Relaxed surfaces of Mo4C3 (C2/m)

Miller indices refer to the conventional cell with roughly a = 9.9 Å, b = 3.0 Å, c = 5.2 Å, beta = 100.0°. A slab's termination, or an adsorbate's site, needn't be the most stable one. Unless it was free, the lattice is the bulk crystal's, which may come from another functional.

A (31-1) slab (15 C and 20 Mo atoms), relaxed in LDA:
35
Lattice="5.9864 0 0 2.9117 5.986 0 0 0 23.0903" pbc="T T F"
C 2.93 2.987 7.141
C 5.888 5.901 7.173
C 5.934 0.039 7.263
Mo 7.441 4.501 7.44
Mo 1.551 1.433 7.473
Mo 4.38 1.438 7.466
Mo 4.332 4.541 7.475
C 1.477 1.384 9.425
C 4.471 1.596 9.406
Mo 2.811 3.115 9.432
Mo 6.053 3.074 9.439
C 4.422 4.497 9.433
Mo 6.051 5.866 9.441
Mo 8.79 5.895 9.443
C 2.993 0 11.545
Mo 4.466 1.495 11.522
C 5.96 3.033 11.518
Mo 7.412 4.493 11.539
Mo 1.486 1.493 11.551
C 2.938 2.953 11.573
Mo 4.432 4.491 11.568
Mo 0.109 0.09 13.647
Mo 2.847 0.119 13.649
C 4.476 1.489 13.657
Mo 2.845 2.912 13.651
Mo 6.087 2.871 13.658
C 4.427 4.39 13.684
C 7.421 4.602 13.665
Mo 4.566 1.445 15.615
Mo 1.457 1.485 15.65
Mo 4.518 4.548 15.625
Mo 7.347 4.553 15.617
C 2.964 5.947 15.827
C 3.01 0.085 15.918
C 5.968 2.999 15.949

A (101) slab (15 C and 20 Mo atoms), relaxed in LDA:
35
Lattice="2.9765 0 0 0 11.8764 0 0 0 23.4019" pbc="T T F"
C 1.488 7.497 7.247
C 1.488 1.412 7.287
C 1.488 4.452 7.339
Mo 0 2.97 7.544
Mo 0 0.082 7.605
Mo 0 5.955 7.555
Mo 0 8.818 7.58
C 0 5.853 9.547
C 0 0.113 9.582
Mo 1.488 1.612 9.57
Mo 1.488 4.323 9.563
Mo 1.488 7.426 9.576
C 0 8.905 9.553
Mo 1.488 10.41 9.567
Mo 0 2.992 11.619
C 1.488 1.485 11.701
C 1.488 4.553 11.722
Mo 0 5.98 11.704
Mo 0 8.866 11.698
C 1.488 10.292 11.68
Mo 0 11.854 11.783
Mo 1.488 1.357 13.832
C 0 2.856 13.82
Mo 1.488 4.436 13.835
C 0 5.94 13.849
Mo 1.488 7.419 13.826
Mo 1.488 10.523 13.839
C 0 8.993 13.855
Mo 0 2.887 15.797
Mo 0 6.027 15.822
Mo 0 8.89 15.846
Mo 0 -0.001 15.858
C 1.488 1.557 16.115
C 1.488 10.393 16.063
C 1.488 7.348 16.155

A (201) slab (12 C and 16 Mo atoms), relaxed in LDA:
28
Lattice="2.9765 0 0 -1.4883 7.7225 0 0 0 26.9139" pbc="T T F"
Mo 1.488 5.565 7.539
C 0 6.874 7.524
Mo 0 0.529 8.255
C 1.488 1.989 8.362
Mo -0.001 3.283 8.984
C 1.488 4.882 9.386
Mo 0 6.346 9.841
Mo 1.488 1.303 10.571
C 0 2.76 10.955
Mo 1.488 4.259 11.477
C 0 5.704 11.811
Mo 1.488 7.157 12.184
C 1.488 0.918 12.684
Mo 0 2.355 13.07
Mo 0 5.03 13.844
C 1.488 6.467 14.23
Mo 1.489 0.229 14.73
C 0 1.681 15.103
Mo 1.488 3.127 15.437
C 0 4.626 15.958
Mo 1.488 6.082 16.343
Mo 0 1.04 17.073
C 1.489 2.503 17.528
Mo 0.001 4.102 17.93
C 1.489 5.396 18.552
Mo 0 6.857 18.658
C 0 0.512 19.39
Mo 1.488 1.821 19.375
